Relaxed structures from a DFT study of these cases:
- a 2-atom Ta cluster on Al(111)
- a single Ta adatom on Al(111)
- a 3-atom Ta cluster on Al(111)
- a 4-atom Ta cluster on Al(111)
- a 5-atom Ta cluster on Al(111)
- a 6-atom Ta cluster on Al(111)

They can include metastable forms and reference structures, such as a clean host or a free molecule. Learned potentials proposed many of the starting structures, and made any amorphous part.

A slab (Al64Ta, net moment 1 μB), relaxed in r2SCAN+rVV10 with the first 32 atoms held:
65
Lattice="11.284 0 0 5.642 9.7722 0 0 0 25.4" pbc="T T F"
Al 1.41 0.814 2
Al 4.232 0.814 2
Al 7.052 0.814 2
Al 9.874 0.814 2
Al 2.821 3.257 2
Al 5.642 3.257 2
Al 8.463 3.257 2
Al 11.284 3.257 2
Al 4.232 5.7 2
Al 7.052 5.7 2
Al 9.874 5.7 2
Al 12.694 5.7 2
Al 5.642 8.143 2
Al 8.463 8.143 2
Al 11.284 8.143 2
Al 14.105 8.143 2
Al 2.821 1.629 4.303
Al 5.642 1.629 4.303
Al 8.463 1.629 4.303
Al 11.284 1.629 4.303
Al 4.232 4.072 4.303
Al 7.052 4.072 4.303
Al 9.874 4.072 4.303
Al 12.694 4.072 4.303
Al 5.642 6.515 4.303
Al 8.463 6.515 4.303
Al 11.284 6.515 4.303
Al 14.105 6.515 4.303
Al 7.052 8.958 4.303
Al 9.874 8.958 4.303
Al 12.694 8.958 4.303
Al 15.516 8.958 4.303
Al 0.008 0.012 6.581
Al 2.813 0.012 6.581
Al 5.65 0.024 6.602
Al 8.455 0.023 6.602
Al 7.053 2.41 6.63
Al 4.222 2.455 6.595
Al 9.883 2.455 6.595
Al 12.695 2.468 6.598
Al 5.647 4.866 6.602
Al 8.458 4.866 6.602
Al 11.293 4.92 6.638
Al 14.096 4.92 6.637
Al 4.264 7.304 6.554
Al 7.052 7.321 6.577
Al 9.84 7.304 6.554
Al 12.695 7.334 6.571
Al 11.075 8.139 8.761
Al 14.313 8.139 8.763
Al 1.411 0.837 8.912
Al 4.189 0.835 8.913
Al 9.916 0.835 8.913
Al 5.664 3.173 8.939
Al 8.442 3.174 8.939
Al 2.809 3.29 8.926
Al 11.296 3.29 8.926
Al 7.053 5.652 8.923
Al 5.707 8.133 8.888
Al 8.398 8.133 8.888
Al 4.285 5.658 8.951
Al 9.82 5.658 8.951
Al 12.695 5.786 9.073
Al 7.052 0.58 9.214
Ta 12.693 7.937 10.686

A slab (Al64Ta, net moment 0.9 μB), relaxed in r2SCAN+rVV10 with the first 32 atoms held:
65
Lattice="11.284 0 0 5.642 9.7722 0 0 0 25.4" pbc="T T F"
Al 1.41 0.814 2
Al 4.232 0.814 2
Al 7.052 0.814 2
Al 9.874 0.814 2
Al 2.821 3.257 2
Al 5.642 3.257 2
Al 8.463 3.257 2
Al 11.284 3.257 2
Al 4.232 5.7 2
Al 7.052 5.7 2
Al 9.874 5.7 2
Al 12.694 5.7 2
Al 5.642 8.143 2
Al 8.463 8.143 2
Al 11.284 8.143 2
Al 14.105 8.143 2
Al 2.821 1.629 4.303
Al 5.642 1.629 4.303
Al 8.463 1.629 4.303
Al 11.284 1.629 4.303
Al 4.232 4.072 4.303
Al 7.052 4.072 4.303
Al 9.874 4.072 4.303
Al 12.694 4.072 4.303
Al 5.642 6.515 4.303
Al 8.463 6.515 4.303
Al 11.284 6.515 4.303
Al 14.105 6.515 4.303
Al 7.052 8.958 4.303
Al 9.874 8.958 4.303
Al 12.694 8.958 4.303
Al 15.516 8.958 4.303
Al 2.84 0.088 6.522
Al 6.986 7.269 6.522
Al 8.453 0.001 6.588
Al 11.276 0.005 6.582
Al 4.253 2.428 6.639
Al 7.054 2.442 6.602
Al 9.868 2.451 6.588
Al 12.688 2.463 6.586
Al 2.846 4.872 6.603
Al 5.666 4.875 6.639
Al 11.297 4.898 6.607
Al 9.885 7.323 6.561
Al 12.691 7.312 6.607
Al 15.495 7.325 6.586
Al 8.459 4.911 6.661
Al 11.261 9.763 6.661
Al 8.23 8.278 8.532
Al 7.052 0.804 8.925
Al 9.851 0.827 8.904
Al 1.359 0.87 8.903
Al 2.89 3.173 8.947
Al 11.304 3.248 8.905
Al 8.471 3.263 8.925
Al 12.829 5.623 8.932
Al 4.34 5.683 8.947
Al 14.124 8.13 8.905
Al 5.568 8.161 8.903
Al 5.677 3.237 8.969
Al 9.986 5.643 8.958
Al 11.39 8.075 8.958
Al 4.197 0.573 9.246
Al 7.245 5.853 9.246
Ta 9.414 7.595 10.586

A slab (Al64Ta), relaxed in RPBE with the first 32 atoms held:
65
Lattice="11.4993 0 0 5.7497 9.9587 0 0 0 25.8846" pbc="T T F"
Al 1.437 0.83 2.038
Al 4.313 0.83 2.038
Al 7.187 0.83 2.038
Al 10.062 0.83 2.038
Al 2.875 3.319 2.038
Al 5.75 3.319 2.038
Al 8.624 3.319 2.038
Al 11.499 3.319 2.038
Al 4.313 5.809 2.038
Al 7.187 5.809 2.038
Al 10.062 5.809 2.038
Al 12.936 5.809 2.038
Al 5.75 8.298 2.038
Al 8.625 8.298 2.038
Al 11.499 8.298 2.038
Al 14.374 8.298 2.038
Al 2.875 1.66 4.385
Al 5.75 1.66 4.385
Al 8.625 1.66 4.385
Al 11.499 1.66 4.385
Al 4.313 4.15 4.385
Al 7.187 4.15 4.385
Al 10.062 4.15 4.385
Al 12.936 4.15 4.385
Al 5.75 6.639 4.385
Al 8.625 6.639 4.385
Al 11.499 6.639 4.385
Al 14.374 6.639 4.385
Al 7.187 9.129 4.385
Al 10.062 9.129 4.385
Al 12.936 9.129 4.385
Al 15.812 9.129 4.385
Al 2.868 0.015 6.677
Al 5.765 0.014 6.728
Al 8.609 0.013 6.728
Al 11.506 0.015 6.678
Al 7.187 2.445 6.73
Al 4.302 2.501 6.695
Al 10.072 2.501 6.695
Al 12.937 2.522 6.694
Al 5.755 4.956 6.701
Al 8.619 4.956 6.701
Al 11.511 5.024 6.742
Al 14.362 5.024 6.742
Al 4.338 7.447 6.668
Al 10.036 7.447 6.668
Al 7.187 7.462 6.672
Al 12.937 7.478 6.713
Al 1.438 0.861 9.034
Al 4.265 0.857 9.045
Al 10.109 0.856 9.045
Al 5.831 8.289 9.011
Al 8.543 8.289 9.011
Al 11.243 8.293 8.961
Al 14.63 8.292 8.961
Al 5.779 3.217 9.067
Al 8.595 3.217 9.067
Al 2.859 3.363 9.056
Al 11.515 3.362 9.056
Al 4.374 5.753 9.094
Al 7.188 5.751 9.053
Al 10 5.754 9.094
Al 12.937 5.907 9.245
Al 7.187 0.544 9.422
Ta 12.936 8.075 10.85

A slab (Al64Ta), relaxed in PBEsol with the first 32 atoms held:
65
Lattice="11.3542 0 0 5.6771 9.833 0 0 0 25.558" pbc="T T F"
Al 1.419 0.819 2.012
Al 4.258 0.819 2.012
Al 7.096 0.819 2.012
Al 9.935 0.819 2.012
Al 2.838 3.277 2.012
Al 5.677 3.277 2.012
Al 8.516 3.277 2.012
Al 11.354 3.277 2.012
Al 4.258 5.735 2.012
Al 7.096 5.735 2.012
Al 9.935 5.735 2.012
Al 12.773 5.735 2.012
Al 5.677 8.194 2.012
Al 8.516 8.194 2.012
Al 11.354 8.194 2.012
Al 14.193 8.194 2.012
Al 2.838 1.639 4.33
Al 5.677 1.639 4.33
Al 8.516 1.639 4.33
Al 11.354 1.639 4.33
Al 4.258 4.097 4.33
Al 7.096 4.097 4.33
Al 9.935 4.097 4.33
Al 12.773 4.097 4.33
Al 5.677 6.556 4.33
Al 8.516 6.556 4.33
Al 11.354 6.556 4.33
Al 14.193 6.556 4.33
Al 7.096 9.014 4.33
Al 9.935 9.014 4.33
Al 12.773 9.014 4.33
Al 15.613 9.014 4.33
Al 0.008 0.013 6.608
Al 2.831 0.013 6.608
Al 5.688 0.022 6.636
Al 8.505 0.022 6.636
Al 4.246 2.47 6.624
Al 9.946 2.47 6.624
Al 12.774 2.485 6.623
Al 5.682 4.893 6.632
Al 8.511 4.893 6.632
Al 4.291 7.349 6.584
Al 9.901 7.349 6.584
Al 7.096 7.366 6.603
Al 12.774 7.381 6.611
Al 7.096 2.419 6.662
Al 11.364 4.955 6.668
Al 14.183 4.955 6.668
Al 11.125 8.188 8.809
Al 14.422 8.188 8.81
Al 1.419 0.845 8.945
Al 5.749 8.182 8.921
Al 8.444 8.182 8.921
Al 4.216 0.839 8.953
Al 9.976 0.839 8.952
Al 5.702 3.186 8.974
Al 8.491 3.186 8.974
Al 2.825 3.313 8.96
Al 11.367 3.313 8.96
Al 4.31 5.691 8.999
Al 7.097 5.683 8.959
Al 9.883 5.691 9
Al 12.774 5.825 9.119
Al 7.096 0.557 9.286
Ta 12.773 7.976 10.69

A slab (Al64Ta2), relaxed in r2SCAN+rVV10 with the first 32 atoms held:
66
Lattice="11.284 0 0 5.642 9.7722 0 0 0 25.4" pbc="T T F"
Al 1.41 0.814 2
Al 4.232 0.814 2
Al 7.052 0.814 2
Al 9.874 0.814 2
Al 2.821 3.257 2
Al 5.642 3.257 2
Al 8.463 3.257 2
Al 11.284 3.257 2
Al 4.232 5.7 2
Al 7.052 5.7 2
Al 9.874 5.7 2
Al 12.694 5.7 2
Al 5.642 8.143 2
Al 8.463 8.143 2
Al 11.284 8.143 2
Al 14.105 8.143 2
Al 2.821 1.629 4.303
Al 5.642 1.629 4.303
Al 8.463 1.629 4.303
Al 11.284 1.629 4.303
Al 4.232 4.072 4.303
Al 7.052 4.072 4.303
Al 9.874 4.072 4.303
Al 12.694 4.072 4.303
Al 5.642 6.515 4.303
Al 8.463 6.515 4.303
Al 11.284 6.515 4.303
Al 14.105 6.515 4.303
Al 7.052 8.958 4.303
Al 9.874 8.958 4.303
Al 12.694 8.958 4.303
Al 15.516 8.958 4.303
Al 8.406 4.814 6.51
Al 11.335 4.856 6.492
Al 9.905 7.412 6.506
Al 2.833 0.021 6.593
Al 11.284 0.008 6.591
Al 1.423 2.441 6.604
Al 4.231 2.444 6.605
Al 7.072 2.425 6.637
Al 9.841 2.454 6.637
Al 2.83 4.876 6.605
Al 5.631 4.864 6.596
Al 7.04 7.336 6.568
Al 12.667 7.348 6.637
Al 15.509 7.324 6.592
Al 11.306 9.76 6.636
Al 14.103 9.77 6.628
Al 9.848 5.718 8.489
Al 1.405 0.817 8.908
Al 4.272 0.789 8.932
Al 9.836 0.851 8.938
Al 2.833 3.249 8.941
Al 5.695 3.232 8.937
Al 11.261 3.203 8.907
Al 4.231 5.701 8.91
Al 7.017 5.676 8.872
Al 12.733 5.741 8.905
Al 5.638 8.147 8.913
Al 14.058 8.148 8.939
Al 8.47 8.191 8.866
Al 7.042 0.802 9.015
Al 8.644 3.626 9.972
Al 11.074 7.808 9.971
Ta 10.9 5.111 10.773
Ta 8.796 6.335 10.799

A slab (Al64Ta2), relaxed in RPBE with the first 32 atoms held:
66
Lattice="11.4993 0 0 5.7497 9.9587 0 0 0 25.8846" pbc="T T F"
Al 1.437 0.83 2.038
Al 4.313 0.83 2.038
Al 7.187 0.83 2.038
Al 10.062 0.83 2.038
Al 2.875 3.319 2.038
Al 5.75 3.319 2.038
Al 8.624 3.319 2.038
Al 11.499 3.319 2.038
Al 4.313 5.809 2.038
Al 7.187 5.809 2.038
Al 10.062 5.809 2.038
Al 12.936 5.809 2.038
Al 5.75 8.298 2.038
Al 8.625 8.298 2.038
Al 11.499 8.298 2.038
Al 14.374 8.298 2.038
Al 2.875 1.66 4.385
Al 5.75 1.66 4.385
Al 8.625 1.66 4.385
Al 11.499 1.66 4.385
Al 4.313 4.15 4.385
Al 7.187 4.15 4.385
Al 10.062 4.15 4.385
Al 12.936 4.15 4.385
Al 5.75 6.639 4.385
Al 8.625 6.639 4.385
Al 11.499 6.639 4.385
Al 14.374 6.639 4.385
Al 7.187 9.129 4.385
Al 10.062 9.129 4.385
Al 12.936 9.129 4.385
Al 15.812 9.129 4.385
Al 8.56 4.898 6.624
Al 11.555 4.946 6.602
Al 10.098 7.564 6.621
Al 2.887 0.024 6.697
Al 11.497 0.013 6.692
Al 1.451 2.488 6.707
Al 4.317 2.488 6.713
Al 2.885 4.968 6.707
Al 5.738 4.956 6.7
Al 7.174 7.477 6.676
Al 15.8 7.463 6.692
Al 14.377 9.955 6.73
Al 7.214 2.471 6.754
Al 10.024 2.508 6.753
Al 12.901 7.491 6.754
Al 11.525 9.944 6.753
Al 10.035 5.829 8.612
Al 1.429 0.832 9.044
Al 4.312 5.813 9.045
Al 7.148 5.786 9.016
Al 5.736 8.309 9.039
Al 8.63 8.352 9.009
Al 4.359 0.799 9.079
Al 10.014 0.877 9.08
Al 2.892 3.311 9.079
Al 5.814 3.293 9.082
Al 11.475 3.258 9.054
Al 12.982 5.856 9.052
Al 14.316 8.309 9.08
Al 7.177 0.817 9.159
Al 11.275 7.945 10.148
Al 8.817 3.711 10.156
Ta 11.107 5.211 10.919
Ta 8.968 6.455 10.949

A slab (Al64Ta2), relaxed in PBEsol with the first 32 atoms held:
66
Lattice="11.3542 0 0 5.6771 9.833 0 0 0 25.558" pbc="T T F"
Al 1.419 0.819 2.012
Al 4.258 0.819 2.012
Al 7.096 0.819 2.012
Al 9.935 0.819 2.012
Al 2.838 3.277 2.012
Al 5.677 3.277 2.012
Al 8.516 3.277 2.012
Al 11.354 3.277 2.012
Al 4.258 5.735 2.012
Al 7.096 5.735 2.012
Al 9.935 5.735 2.012
Al 12.773 5.735 2.012
Al 5.677 8.194 2.012
Al 8.516 8.194 2.012
Al 11.354 8.194 2.012
Al 14.193 8.194 2.012
Al 2.838 1.639 4.33
Al 5.677 1.639 4.33
Al 8.516 1.639 4.33
Al 11.354 1.639 4.33
Al 4.258 4.097 4.33
Al 7.096 4.097 4.33
Al 9.935 4.097 4.33
Al 12.773 4.097 4.33
Al 5.677 6.556 4.33
Al 8.516 6.556 4.33
Al 11.354 6.556 4.33
Al 14.193 6.556 4.33
Al 7.096 9.014 4.33
Al 9.935 9.014 4.33
Al 12.773 9.014 4.33
Al 15.613 9.014 4.33
Al 8.452 4.839 6.54
Al 11.411 4.883 6.517
Al 9.969 7.468 6.537
Al 2.85 0.025 6.62
Al 11.352 0.011 6.619
Al 1.434 2.455 6.631
Al 4.263 2.457 6.639
Al 2.85 4.905 6.631
Al 5.664 4.893 6.623
Al 7.082 7.383 6.596
Al 15.602 7.369 6.619
Al 7.121 2.439 6.68
Al 9.899 2.474 6.674
Al 12.741 7.396 6.675
Al 11.38 9.82 6.679
Al 14.195 9.829 6.657
Al 9.911 5.753 8.499
Al 1.413 0.821 8.946
Al 11.336 3.22 8.941
Al 4.258 5.739 8.947
Al 7.058 5.714 8.903
Al 12.818 5.776 8.939
Al 5.667 8.202 8.946
Al 8.519 8.245 8.897
Al 4.302 0.789 8.979
Al 9.89 0.865 8.98
Al 2.854 3.269 8.98
Al 5.738 3.252 8.982
Al 14.136 8.203 8.98
Al 7.088 0.808 9.06
Al 8.707 3.658 9.994
Al 11.135 7.846 9.988
Ta 10.965 5.145 10.775
Ta 8.857 6.37 10.8

A slab (Al64Ta3), relaxed in r2SCAN+rVV10 with the first 32 atoms held:
67
Lattice="11.284 0 0 5.642 9.7722 0 0 0 25.4" pbc="T T F"
Al 1.41 0.814 2
Al 4.232 0.814 2
Al 7.052 0.814 2
Al 9.874 0.814 2
Al 2.821 3.257 2
Al 5.642 3.257 2
Al 8.463 3.257 2
Al 11.284 3.257 2
Al 4.232 5.7 2
Al 7.052 5.7 2
Al 9.874 5.7 2
Al 12.694 5.7 2
Al 5.642 8.143 2
Al 8.463 8.143 2
Al 11.284 8.143 2
Al 14.105 8.143 2
Al 2.821 1.629 4.303
Al 5.642 1.629 4.303
Al 8.463 1.629 4.303
Al 11.284 1.629 4.303
Al 4.232 4.072 4.303
Al 7.052 4.072 4.303
Al 9.874 4.072 4.303
Al 12.694 4.072 4.303
Al 5.642 6.515 4.303
Al 8.463 6.515 4.303
Al 11.284 6.515 4.303
Al 14.105 6.515 4.303
Al 7.052 8.958 4.303
Al 9.874 8.958 4.303
Al 12.694 8.958 4.303
Al 15.516 8.958 4.303
Al 2.801 0.042 6.526
Al 7.027 7.293 6.526
Al 9.92 7.326 6.524
Al 8.469 0.002 6.605
Al 11.301 0.051 6.59
Al 1.428 2.424 6.648
Al 7.052 2.441 6.606
Al 9.874 2.45 6.603
Al 4.242 2.49 6.561
Al 2.822 4.887 6.595
Al 5.653 4.912 6.647
Al 8.414 4.876 6.591
Al 11.322 4.858 6.561
Al 12.668 7.325 6.647
Al 15.47 7.314 6.561
Al 11.32 9.732 6.591
Al 4.281 0.885 8.693
Al 9.913 5.625 8.697
Al 5.556 8.147 8.693
Al 8.463 8.143 8.658
Al 7.05 0.79 8.944
Al 9.9 0.823 8.946
Al 11.309 3.216 8.929
Al 5.667 3.298 8.929
Al 8.446 3.277 8.947
Al 4.233 5.696 8.949
Al 12.698 5.702 8.949
Al 14.057 8.144 8.929
Al 2.818 3.255 8.951
Al 1.444 0.788 9.456
Al 7.056 5.743 9.463
Al 11.245 8.13 9.466
Ta 9.184 6.854 10.921
Ta 6.98 8.168 10.919
Ta 9.219 9.419 10.919

A slab (Al64Ta3), relaxed in RPBE with the first 32 atoms held:
67
Lattice="11.4993 0 0 5.7497 9.9587 0 0 0 25.8846" pbc="T T F"
Al 1.437 0.83 2.038
Al 4.313 0.83 2.038
Al 7.187 0.83 2.038
Al 10.062 0.83 2.038
Al 2.875 3.319 2.038
Al 5.75 3.319 2.038
Al 8.624 3.319 2.038
Al 11.499 3.319 2.038
Al 4.313 5.809 2.038
Al 7.187 5.809 2.038
Al 10.062 5.809 2.038
Al 12.936 5.809 2.038
Al 5.75 8.298 2.038
Al 8.625 8.298 2.038
Al 11.499 8.298 2.038
Al 14.374 8.298 2.038
Al 2.875 1.66 4.385
Al 5.75 1.66 4.385
Al 8.625 1.66 4.385
Al 11.499 1.66 4.385
Al 4.313 4.15 4.385
Al 7.187 4.15 4.385
Al 10.062 4.15 4.385
Al 12.936 4.15 4.385
Al 5.75 6.639 4.385
Al 8.625 6.639 4.385
Al 11.499 6.639 4.385
Al 14.374 6.639 4.385
Al 7.187 9.129 4.385
Al 10.062 9.129 4.385
Al 12.936 9.129 4.385
Al 15.812 9.129 4.385
Al 2.848 0.046 6.642
Al 7.16 7.423 6.642
Al 10.115 7.469 6.642
Al 8.629 0.001 6.709
Al 11.522 0.056 6.705
Al 4.318 2.539 6.669
Al 7.185 2.487 6.709
Al 10.06 2.494 6.709
Al 2.875 4.979 6.702
Al 8.565 4.972 6.705
Al 11.539 4.95 6.669
Al 15.766 7.449 6.668
Al 11.537 9.911 6.704
Al 1.453 2.471 6.754
Al 5.759 5.003 6.754
Al 12.912 7.465 6.753
Al 4.366 0.901 8.839
Al 10.098 5.731 8.841
Al 5.661 8.307 8.839
Al 8.624 8.299 8.8
Al 7.183 0.803 9.09
Al 10.089 0.84 9.091
Al 2.865 3.318 9.1
Al 8.603 3.34 9.09
Al 11.527 3.273 9.069
Al 5.777 3.367 9.069
Al 4.317 5.801 9.099
Al 12.941 5.818 9.098
Al 14.319 8.299 9.069
Al 1.466 0.819 9.685
Al 7.183 5.841 9.69
Al 11.475 8.282 9.694
Ta 9.352 6.993 11.089
Ta 7.124 8.324 11.087
Ta 9.39 9.587 11.088

A slab (Al64Ta3), relaxed in PBEsol with the first 32 atoms held:
67
Lattice="11.3542 0 0 5.6771 9.833 0 0 0 25.558" pbc="T T F"
Al 1.419 0.819 2.012
Al 4.258 0.819 2.012
Al 7.096 0.819 2.012
Al 9.935 0.819 2.012
Al 2.838 3.277 2.012
Al 5.677 3.277 2.012
Al 8.516 3.277 2.012
Al 11.354 3.277 2.012
Al 4.258 5.735 2.012
Al 7.096 5.735 2.012
Al 9.935 5.735 2.012
Al 12.773 5.735 2.012
Al 5.677 8.194 2.012
Al 8.516 8.194 2.012
Al 11.354 8.194 2.012
Al 14.193 8.194 2.012
Al 2.838 1.639 4.33
Al 5.677 1.639 4.33
Al 8.516 1.639 4.33
Al 11.354 1.639 4.33
Al 4.258 4.097 4.33
Al 7.096 4.097 4.33
Al 9.935 4.097 4.33
Al 12.773 4.097 4.33
Al 5.677 6.556 4.33
Al 8.516 6.556 4.33
Al 11.354 6.556 4.33
Al 14.193 6.556 4.33
Al 7.096 9.014 4.33
Al 9.935 9.014 4.33
Al 12.773 9.014 4.33
Al 15.613 9.014 4.33
Al 2.815 0.046 6.558
Al 8.521 0.001 6.637
Al 11.375 0.055 6.625
Al 4.266 2.509 6.591
Al 7.095 2.454 6.637
Al 9.933 2.463 6.636
Al 2.839 4.916 6.629
Al 8.459 4.907 6.625
Al 11.394 4.886 6.592
Al 7.069 7.332 6.558
Al 9.986 7.372 6.558
Al 15.564 7.356 6.591
Al 11.392 9.788 6.625
Al 1.436 2.44 6.681
Al 5.686 4.94 6.68
Al 12.749 7.37 6.68
Al 4.309 0.892 8.73
Al 9.973 5.658 8.732
Al 5.589 8.2 8.729
Al 8.515 8.194 8.684
Al 7.091 0.793 8.992
Al 9.963 0.827 8.993
Al 11.38 3.234 8.973
Al 2.833 3.275 9.001
Al 5.703 3.323 8.973
Al 8.496 3.299 8.993
Al 4.262 5.731 9
Al 12.775 5.743 9
Al 14.141 8.194 8.973
Al 1.451 0.799 9.54
Al 7.098 5.775 9.546
Al 11.32 8.179 9.547
Ta 9.235 6.905 10.94
Ta 7.035 8.218 10.939
Ta 9.272 9.467 10.939

A slab (Al64Ta4), relaxed in r2SCAN+rVV10 with the first 32 atoms held:
68
Lattice="11.284 0 0 5.642 9.7722 0 0 0 25.4" pbc="T T F"
Al 1.41 0.814 2
Al 4.232 0.814 2
Al 7.052 0.814 2
Al 9.874 0.814 2
Al 2.821 3.257 2
Al 5.642 3.257 2
Al 8.463 3.257 2
Al 11.284 3.257 2
Al 4.232 5.7 2
Al 7.052 5.7 2
Al 9.874 5.7 2
Al 12.694 5.7 2
Al 5.642 8.143 2
Al 8.463 8.143 2
Al 11.284 8.143 2
Al 14.105 8.143 2
Al 2.821 1.629 4.303
Al 5.642 1.629 4.303
Al 8.463 1.629 4.303
Al 11.284 1.629 4.303
Al 4.232 4.072 4.303
Al 7.052 4.072 4.303
Al 9.874 4.072 4.303
Al 12.694 4.072 4.303
Al 5.642 6.515 4.303
Al 8.463 6.515 4.303
Al 11.284 6.515 4.303
Al 14.105 6.515 4.303
Al 7.052 8.958 4.303
Al 9.874 8.958 4.303
Al 12.694 8.958 4.303
Al 15.516 8.958 4.303
Al 8.462 0.064 6.534
Al 12.705 7.282 6.505
Al 11.254 9.755 6.53
Al 11.279 0.031 6.586
Al 1.417 2.444 6.57
Al 4.245 2.47 6.594
Al 7.049 2.502 6.613
Al 5.635 4.914 6.626
Al 8.466 4.862 6.606
Al 11.288 4.857 6.608
Al 4.256 7.298 6.56
Al 7.096 7.314 6.573
Al 9.852 7.294 6.588
Al 8.472 9.756 6.614
Al 9.851 2.441 6.685
Al 2.849 4.904 6.677
Al 14.07 8.276 8.646
Al 6.888 0.889 8.742
Al 11.351 7.84 8.732
Al 5.831 8.154 8.758
Al 1.466 0.826 8.891
Al 4.19 0.918 8.898
Al 11.285 3.169 8.94
Al 2.848 3.272 8.918
Al 9.837 5.552 8.94
Al 7.105 5.706 8.942
Al 5.607 3.418 8.957
Al 12.658 5.51 8.987
Al 10.002 0.734 9.129
Al 8.654 8.177 9.1
Al 8.458 3.096 9.18
Al 4.143 5.856 9.376
Ta 11.286 9.375 10.775
Ta 15.466 8.248 10.853
Ta 13.055 7.449 10.975
Ta 8.088 0.394 11.053

A slab (Al64Ta4), relaxed in r2SCAN+rVV10 with the first 32 atoms held:
68
Lattice="11.284 0 0 5.642 9.7722 0 0 0 25.4" pbc="T T F"
Al 1.41 0.814 2
Al 4.232 0.814 2
Al 7.052 0.814 2
Al 9.874 0.814 2
Al 2.821 3.257 2
Al 5.642 3.257 2
Al 8.463 3.257 2
Al 11.284 3.257 2
Al 4.232 5.7 2
Al 7.052 5.7 2
Al 9.874 5.7 2
Al 12.694 5.7 2
Al 5.642 8.143 2
Al 8.463 8.143 2
Al 11.284 8.143 2
Al 14.105 8.143 2
Al 2.821 1.629 4.303
Al 5.642 1.629 4.303
Al 8.463 1.629 4.303
Al 11.284 1.629 4.303
Al 4.232 4.072 4.303
Al 7.052 4.072 4.303
Al 9.874 4.072 4.303
Al 12.694 4.072 4.303
Al 5.642 6.515 4.303
Al 8.463 6.515 4.303
Al 11.284 6.515 4.303
Al 14.105 6.515 4.303
Al 7.052 8.958 4.303
Al 9.874 8.958 4.303
Al 12.694 8.958 4.303
Al 15.516 8.958 4.303
Al 12.671 2.534 6.538
Al 7 7.269 6.548
Al 11.337 9.748 6.53
Al 8.425 9.759 6.496
Al 9.883 2.441 6.641
Al 4.254 2.474 6.594
Al 7.055 2.468 6.62
Al 5.635 4.847 6.596
Al 8.476 4.888 6.634
Al 11.262 4.928 6.627
Al 14.098 4.908 6.587
Al 9.889 7.341 6.64
Al 12.682 7.334 6.622
Al 15.499 7.314 6.581
Al 14.156 9.752 6.585
Al 16.913 9.767 6.576
Al 4.158 0.661 8.649
Al 1.456 1.051 8.699
Al 8.229 8.086 8.746
Al 7.23 0.797 8.783
Al 2.786 3.376 8.907
Al 6.994 5.542 8.932
Al 4.234 5.653 8.892
Al 12.677 5.747 8.929
Al 5.574 8.004 8.901
Al 14.135 8.104 8.902
Al 8.493 3.251 8.977
Al 11.254 3.383 8.952
Al 10.035 0.76 9.091
Al 9.844 5.862 9.129
Al 11.384 8.213 9.139
Al 5.548 3.067 9.332
Ta 6.957 9.385 10.8
Ta 5.533 0.701 10.857
Ta 3.11 1.507 10.987
Ta 9.417 8.589 11.041

A slab (Al64Ta4, net moment 1.1 μB), relaxed in r2SCAN+rVV10 with the first 32 atoms held:
68
Lattice="11.284 0 0 5.642 9.7722 0 0 0 25.4" pbc="T T F"
Al 1.41 0.814 2
Al 4.232 0.814 2
Al 7.052 0.814 2
Al 9.874 0.814 2
Al 2.821 3.257 2
Al 5.642 3.257 2
Al 8.463 3.257 2
Al 11.284 3.257 2
Al 4.232 5.7 2
Al 7.052 5.7 2
Al 9.874 5.7 2
Al 12.694 5.7 2
Al 5.642 8.143 2
Al 8.463 8.143 2
Al 11.284 8.143 2
Al 14.105 8.143 2
Al 2.821 1.629 4.303
Al 5.642 1.629 4.303
Al 8.463 1.629 4.303
Al 11.284 1.629 4.303
Al 4.232 4.072 4.303
Al 7.052 4.072 4.303
Al 9.874 4.072 4.303
Al 12.694 4.072 4.303
Al 5.642 6.515 4.303
Al 8.463 6.515 4.303
Al 11.284 6.515 4.303
Al 14.105 6.515 4.303
Al 7.052 8.958 4.303
Al 9.874 8.958 4.303
Al 12.694 8.958 4.303
Al 15.516 8.958 4.303
Al 9.89 2.486 6.547
Al 5.671 9.737 6.544
Al 14.06 9.767 6.544
Al 7.013 2.412 6.596
Al 4.227 2.451 6.63
Al 12.687 2.495 6.593
Al 2.83 4.887 6.63
Al 5.637 4.88 6.629
Al 8.449 4.946 6.554
Al 11.262 4.864 6.649
Al 4.278 7.312 6.593
Al 9.872 7.329 6.608
Al 12.647 7.287 6.551
Al 8.524 9.753 6.55
Al 11.315 9.765 6.649
Al 7.043 7.359 6.651
Al 1.553 0.815 8.662
Al 9.875 0.812 8.654
Al 8.394 3.377 8.672
Al 14.031 8.027 8.663
Al 4.306 0.81 8.935
Al 12.653 5.643 8.934
Al 7.023 5.764 8.934
Al 5.649 3.248 8.999
Al 2.806 3.259 9.001
Al 4.237 5.719 9.002
Al 9.859 5.701 8.987
Al 11.29 8.132 8.987
Al 8.47 8.157 8.99
Al 7.105 0.803 9.313
Al 11.249 3.219 9.305
Al 5.631 8.194 9.296
Ta 11.411 0.814 10.925
Ta 9.114 2.127 10.93
Ta 14.763 9.252 10.926
Ta 9.886 0.799 13.026
